Relaxed point defects in MgHg2Te3 (Cc)

Each is one defect in a periodic cell, named by the atoms that it adds and removes. Nearby atoms may have rearranged, and its site needn't be the most stable one. Unless it was free, the lattice is the bulk crystal's, which may come from another functional.

One interstitial H atom (HHg12Mg6Te18), relaxed in r2SCAN+rVV10 with the lattice free:
37
Lattice="1.3201 6.9222 7.5409 1.3122 -6.9317 7.5509 8.0589 0.021 -22.6225" pbc="T T T"
H 8.744 2.179 -14.5
Te 8.077 -3.549 -14.126
Te 7.852 0.755 -13.973
Hg 8.033 -3.474 -11.28
Mg 8.066 5.781 -11.309
Hg 8.079 1.146 -11.079
Te 6.733 3.507 -10.379
Te 6.673 -1.191 -10.331
Mg 6.628 -5.772 -7.577
Hg 6.74 3.446 -7.551
Hg 6.657 -1.14 -7.503
Te 5.398 -3.498 -6.567
Te 5.333 1.18 -6.596
Te 9.34 -1.07 -6.54
Hg 5.356 1.117 -3.759
Mg 5.377 5.75 -3.779
Hg 5.347 -3.479 -3.731
Te 3.983 -1.177 -2.828
Te 8.04 1.102 -2.805
Te 4.08 3.472 -2.818
Mg 4.032 -5.794 -0.023
Hg 4.117 -1.147 0.015
Hg 4.057 3.438 0.012
Te 2.677 1.132 0.914
Te 2.832 -3.491 0.973
Te 6.766 -1.144 0.989
Hg 2.751 1.127 3.741
Mg 2.677 5.742 3.73
Hg 2.719 -3.475 3.811
Te 1.371 3.452 4.616
Te 1.332 -1.167 4.678
Te 5.39 1.085 4.742
Hg 1.581 3.792 7.422
Mg 1.348 -5.819 7.549
Hg 1.442 -1.365 7.474
Te 4.052 -1.138 8.497
Te 2.726 1.09 12.296

One interstitial Na atom (Hg24Mg12NaTe36), relaxed in r2SCAN+rVV10 with the lattice free:
73
Lattice="11.9536 -6.9005 0.0075 23.9064 -27.6035 0.0146 -10.5798 13.8013 -15.0975" pbc="T T T"
Mg 9.232 -5.945 -15.035
Hg 1.634 3.449 -15
Hg -2.778 5.973 -15.04
Te 11.934 -5.73 -14.19
Te 8.059 -3.504 -14.193
Te 0.021 5.76 -14.164
Te 19.909 -15.037 -14.062
Te 15.936 -12.637 -14.14
Te 12.034 -10.381 -14.137
Te 4.025 -1.133 -14.119
Te -4.062 8.189 -14.069
Te 4.2 3.419 -14.044
Hg 0.013 1.179 -11.356
Mg 0.02 5.734 -11.378
Mg 19.929 -14.966 -11.282
Hg 15.982 -12.675 -11.299
Hg 11.99 -10.356 -11.295
Hg 8.038 -3.477 -11.347
Mg 3.996 -1.159 -11.335
Hg 27.908 -24.182 -11.174
Hg 19.947 -19.58 -11.192
Te 22.642 -19.611 -10.364
Te 14.585 -14.96 -10.373
Te 14.661 -10.34 -10.372
Te 10.626 -8.043 -10.421
Te 6.695 -5.784 -10.352
Te 6.63 -1.201 -10.396
Te -1.274 3.487 -10.363
Te 18.636 -17.236 -10.319
Te 2.67 1.081 -10.342
Mg 22.596 -19.595 -7.582
Hg 10.677 -7.983 -7.598
Mg 6.645 -5.751 -7.568
Hg 6.663 -1.16 -7.564
Mg 2.656 1.129 -7.553
Hg 18.485 -17.242 -7.497
Hg 14.59 -14.929 -7.536
Hg 14.64 -10.336 -7.543
Hg -1.316 3.47 -7.515
Te 21.258 -17.27 -6.808
Te 29.188 -26.481 -6.567
Te 25.272 -24.187 -6.602
Te 17.262 -14.887 -6.556
Te 13.249 -12.625 -6.607
Te 13.303 -8.025 -6.56
Te 9.273 -5.742 -6.608
Te 5.348 -3.481 -6.599
Te 21.269 -21.809 -6.549
Hg 9.378 -10.337 -4.073
Hg 25.245 -24.183 -3.776
Mg 21.232 -21.834 -3.759
Mg 17.266 -14.953 -3.775
Hg 13.283 -12.69 -3.784
Mg 13.276 -8.058 -3.777
Hg 9.328 -5.768 -3.775
Hg 5.312 -3.485 -3.768
Hg 17.3 -19.546 -3.736
Te 7.994 -3.438 -2.852
Te 3.964 -1.164 -2.859
Te 23.873 -21.883 -2.843
Te 19.973 -19.548 -2.758
Te 15.96 -17.227 -2.829
Te 15.946 -12.705 -2.794
Te 11.988 -10.343 -2.816
Te 7.95 -8.083 -2.844
Te 0.028 1.101 -2.798
Na 9.364 -10.251 -1.004
Hg 31.945 -31.056 -0.03
Hg 27.848 -28.705 -0.04
Mg 23.885 -26.473 0.001
Hg 23.899 -21.847 -0.019
Hg 15.936 -17.25 -0.002
Mg 15.897 -12.693 -0.023

One interstitial Al atom (AlHg24Mg12Te36), relaxed in r2SCAN+rVV10 with the lattice free:
73
Lattice="0.0407 -13.8016 -0.0091 -11.974 -6.8655 -0.0252 13.3155 13.7522 -15.0099" pbc="T T T"
Mg 1.434 -5.77 -14.988
Hg 9.433 -1.277 -15.014
Hg 1.382 3.415 -15.002
Hg 9.36 3.26 -14.941
Hg 5.365 5.754 -14.885
Te 4.06 -5.714 -14.066
Te 4.046 -1.154 -14.074
Te 7.964 0.982 -14.104
Te 4.06 3.383 -14.099
Te 12.043 3.356 -14.07
Te 8.078 5.669 -14.095
Te 11.983 7.984 -14.08
Te 8.041 10.227 -14.093
Te 12.046 12.623 -14.047
Mg 0.04 -8.094 -11.3
Hg 8.08 -3.503 -11.267
Mg 4.019 -1.198 -11.286
Hg 8.038 1.049 -11.264
Hg 0.039 1.078 -11.269
Hg 4.034 3.389 -11.257
Mg 8.037 5.681 -11.309
Hg 4.057 -5.731 -11.233
Hg 0.052 -3.481 -11.249
Te 6.726 3.397 -10.392
Te 2.649 5.712 -10.422
Te 6.713 7.947 -10.361
Te -1.271 -5.834 -10.34
Te 2.716 -3.447 -10.282
Te -1.338 -1.195 -10.307
Te 6.654 -1.246 -10.34
Te 2.711 1.065 -10.31
Te -1.276 3.419 -10.333
Hg 2.648 -8.134 -7.623
Mg 6.665 -5.885 -7.616
Mg -1.292 -5.767 -7.562
Hg 6.669 3.339 -7.574
Hg -1.315 -10.367 -7.512
Hg -5.27 -8.133 -7.536
Hg -1.32 -1.182 -7.46
Mg 2.67 1.084 -7.526
Hg 2.724 -3.5 -7.432
Te 5.291 5.65 -6.687
Te -2.604 -8.029 -6.587
Te 1.327 -5.828 -6.61
Te -2.647 -3.534 -6.605
Te 5.315 1.054 -6.617
Te 1.336 3.357 -6.606
Te -2.69 -12.654 -6.506
Te 5.432 -3.587 -6.467
Te 1.362 -1.162 -6.527
Al -5.014 -12.337 -4.627
Mg -6.473 -14.721 -3.951
Hg 1.589 -10.146 -3.827
Mg -2.667 -8.149 -3.823
Hg 1.271 -5.75 -3.788
Hg -6.532 -5.541 -3.847
Hg -2.56 -3.558 -3.772
Mg 1.384 -1.133 -3.755
Hg -2.194 -12.871 -3.534
Hg -6.936 -10.11 -3.539
Te -7.755 -17.017 -2.882
Te -3.985 -10.448 -2.87
Te -8.006 -12.639 -2.83
Te -0.039 -8.072 -2.845
Te -3.914 -5.859 -2.819
Te 0.082 -3.397 -2.805
Te -3.926 -1.227 -2.836
Te -8.021 -7.749 -2.738
Te 0.348 1.232 -2.715
Hg -7.897 -17.191 -0.053
Hg -11.933 -14.931 -0.032
Mg -7.974 -12.649 -0.043
Mg -3.959 -5.795 -0.033

One interstitial B atom (BHg24Mg12Te36), relaxed in r2SCAN+rVV10 with the lattice free:
73
Lattice="11.834 6.8316 0.0409 23.7925 -0.2155 -0.0455 13.177 13.6196 -14.8713" pbc="T T T"
Hg 40.846 17.021 -14.886
Mg 21.009 15.035 -14.834
Hg 32.165 18.211 -14.486
Te 31.985 14.723 -14.262
Te 35.305 16.631 -14.214
Te 27.85 16.938 -13.966
Te 39.451 19.318 -13.976
Te 23.614 14.561 -13.923
Te 39.296 14.82 -13.923
Te 43.508 17.093 -13.937
Te 23.901 19.088 -13.907
Te 19.103 13.494 -13.525
Hg 31.774 14.791 -11.353
Hg 35.47 16.895 -11.303
Mg 35.635 12.243 -11.233
Mg 27.668 12.408 -11.234
Hg 31.629 10.123 -11.146
Hg 39.514 14.635 -11.084
Hg 23.681 14.705 -11.064
Hg 27.661 16.994 -11.126
Mg 19.625 12.697 -10.923
Te 30.32 12.508 -10.35
Te 26.307 10.15 -10.331
Te 18.535 10.201 -10.335
Te 22.308 12.362 -10.278
Te 10.526 10.21 -10.218
Te 14.468 12.454 -10.244
Te 34.34 14.497 -10.225
Te 26.367 14.657 -10.198
Te 42.111 14.73 -9.989
Mg 22.421 7.696 -7.469
Mg 14.496 7.87 -7.458
Hg 18.497 10.135 -7.5
Hg 26.401 10.102 -7.5
Hg 38.312 12.283 -7.455
Hg 30.32 12.405 -7.527
Hg 34.308 10.055 -7.433
Hg 22.393 12.404 -7.441
Mg 30.283 7.837 -7.273
Te 25.076 7.743 -6.61
Te 9.192 7.897 -6.55
Te 17.131 7.859 -6.536
Te 21.155 10.008 -6.548
Te 13.196 10.155 -6.522
Te 25.056 12.41 -6.496
Te 17.179 12.458 -6.469
Te 29.022 10.14 -6.392
Te 32.931 12.297 -6.378
Mg 29.078 5.362 -3.784
Mg 13.293 5.457 -3.772
Hg 33.183 7.422 -3.829
Hg 25.132 7.763 -3.797
Hg 36.996 9.933 -3.753
Hg 17.152 7.814 -3.715
Hg 21.12 9.899 -3.736
Hg 17.398 3.164 -3.585
Mg 21.098 5.355 -3.613
Te 7.938 5.417 -2.87
Te 23.781 5.409 -2.895
Te 11.956 3.198 -2.834
Te 4.014 3.308 -2.777
Te 27.79 7.641 -2.812
Te 12.01 7.732 -2.792
Te 15.887 5.467 -2.742
Te 20.065 2.891 -2.565
Te 19.79 7.642 -2.647
B 20.023 2.857 -0.272
Mg 23.627 0.791 -0.146
Mg 15.979 1.037 -0.101
Hg 23.548 5.478 -0.103
Hg 31.946 5.517 -0.127
Hg 15.263 5.943 -0.054
Hg 12.032 3.039 -0.014

One interstitial Co atom (CoHg24Mg12Te36, net moment 2.2 μB), relaxed in r2SCAN+rVV10 with the lattice free:
73
Lattice="11.9275 6.9045 -0.009 23.8677 -0.022 -0.0304 13.3211 13.8053 -15.0782" pbc="T T T"
Hg 33.239 17.335 -15.071
Hg 37.184 19.558 -15.08
Hg 45.177 19.625 -14.846
Te 39.8 14.946 -14.201
Te 31.84 15.03 -14.162
Te 19.976 17.247 -14.166
Te 35.895 17.21 -14.159
Te 23.891 14.95 -14.144
Te 27.936 17.218 -14.148
Te 24.015 19.579 -14.102
Te 31.873 19.625 -14.132
Te 39.856 19.58 -14.14
Mg 27.89 12.641 -11.351
Hg 39.804 14.951 -11.377
Hg 43.781 17.201 -11.362
Mg 35.878 12.602 -11.337
Mg 19.928 12.652 -11.343
Hg 23.921 14.926 -11.306
Hg 31.88 14.935 -11.32
Hg 27.904 17.214 -11.317
Hg 35.845 17.194 -11.323
Te 10.669 10.356 -10.383
Te 18.651 10.369 -10.38
Te 26.593 10.367 -10.398
Te 14.648 12.635 -10.382
Te 22.56 12.608 -10.421
Te 30.523 12.619 -10.424
Te 18.605 14.902 -10.378
Te 26.588 14.896 -10.357
Te 34.554 14.859 -10.37
Mg 14.619 8.04 -7.573
Mg 22.609 8.013 -7.58
Mg 30.545 8.088 -7.634
Hg 18.64 10.317 -7.56
Hg 26.569 10.399 -7.576
Hg 34.666 10.565 -7.604
Hg 22.573 12.613 -7.601
Hg 30.491 12.657 -7.603
Hg 38.429 12.695 -7.59
Te 9.324 8.082 -6.713
Te 17.242 8.057 -6.618
Te 25.225 8.093 -6.603
Te 21.307 10.282 -6.616
Te 29.231 10.32 -6.629
Te 25.228 12.699 -6.599
Te 33.163 12.71 -6.591
Te 13.395 10.334 -6.55
Te 17.413 12.711 -6.53
Co 7.788 6.504 -5.27
Mg 13.238 5.734 -3.813
Mg 21.218 5.743 -3.803
Mg 29.143 5.711 -3.757
Hg 17.222 8.018 -3.784
Hg 25.191 8.018 -3.767
Hg 33.124 8.126 -3.76
Hg 21.216 10.283 -3.78
Hg 29.138 10.32 -3.801
Hg 25.165 3.408 -3.726
Te 15.859 5.722 -2.861
Te 3.985 3.444 -2.835
Te 11.96 3.457 -2.843
Te 19.881 3.505 -2.83
Te 7.899 5.659 -2.776
Te 23.831 5.722 -2.84
Te 11.908 7.984 -2.821
Te 19.89 7.979 -2.819
Te 27.862 7.987 -2.82
Mg 23.852 1.136 -0.056
Mg 15.891 1.131 -0.034
Mg 7.953 1.156 -0.029
Hg 11.953 3.407 -0.018
Hg 27.839 3.447 -0.035
Hg 15.883 5.755 -0.031

One interstitial C atom (CHg24Mg12Te36, net moment 2 μB), relaxed in r2SCAN+rVV10 with the lattice free:
73
Lattice="0.0115 13.8126 0.0859 11.9442 -6.8964 -0.0014 -10.6081 13.71 -14.9692" pbc="T T T"
Hg -2.621 10.329 -14.947
Hg -6.596 12.642 -14.918
Mg -10.549 14.906 -14.929
Mg -2.617 14.884 -14.919
Hg -2.593 19.403 -14.871
Hg -10.557 19.509 -14.888
Hg -10.525 24.115 -14.898
Mg -6.605 21.818 -14.833
Te 0.053 10.274 -14.006
Te 0.022 14.923 -13.997
Te -7.913 14.967 -13.992
Te 0.075 19.54 -13.966
Te -3.931 21.768 -14.037
Te -3.93 12.633 -13.936
Te -3.945 17.123 -13.924
Te -7.89 19.518 -13.95
Te -7.881 24.109 -13.917
Hg 4 3.372 -11.162
Hg 0.01 10.26 -11.185
Hg 0.025 14.92 -11.17
Mg -7.929 19.492 -11.17
Mg -0.056 19.496 -11.212
Hg -3.897 21.671 -11.247
Mg -3.978 12.588 -11.147
Hg -7.849 14.926 -11.149
Hg -4.032 17.041 -11.073
Te 2.574 5.708 -10.451
Te -5.216 10.203 -10.401
Te -1.323 12.59 -10.265
Te -1.295 7.941 -10.227
Te 2.692 10.324 -10.25
Te 2.691 14.851 -10.191
Te -1.318 17.219 -10.227
Te -5.3 19.439 -10.23
Te -5.289 14.772 -9.984
Hg 2.203 5.781 -7.675
Hg -4.985 9.921 -7.614
Hg -1.264 12.714 -7.459
Mg -1.279 8.045 -7.442
Hg 2.72 10.406 -7.44
Mg 2.693 14.951 -7.418
Hg -1.361 17.217 -7.399
Hg -5.242 19.459 -7.406
Te 5.035 5.194 -7.186
Mg 6.612 7.956 -7.102
Te 5.308 1.032 -6.541
Te 1.297 3.367 -6.547
Te -2.598 5.774 -6.518
Te 1.332 8.108 -6.465
Te -2.517 10.336 -6.463
Te 5.341 10.325 -6.422
Te 1.383 12.696 -6.438
Te -2.637 14.934 -6.413
C 5.753 6.492 -5.817
Mg 5.478 6.055 -3.784
Hg 5.347 1.264 -3.709
Hg 1.446 3.516 -3.715
Mg -2.633 5.745 -3.738
Mg 1.379 12.696 -3.652
Hg 9.32 3.439 -3.608
Hg 1.386 8.034 -3.605
Hg 5.318 10.44 -3.599
Hg -2.513 14.958 -3.577
Te 4.139 3.675 -2.886
Te -0.009 5.747 -2.761
Te 0.075 10.404 -2.756
Te 8.009 1.105 -2.734
Te 8.035 5.766 -2.707
Te 8.024 10.389 -2.72
Te 4.001 12.76 -2.69
Te 0.152 14.989 -2.654
Te 4.019 8.122 -2.626
Hg 4.053 3.528 -0.072
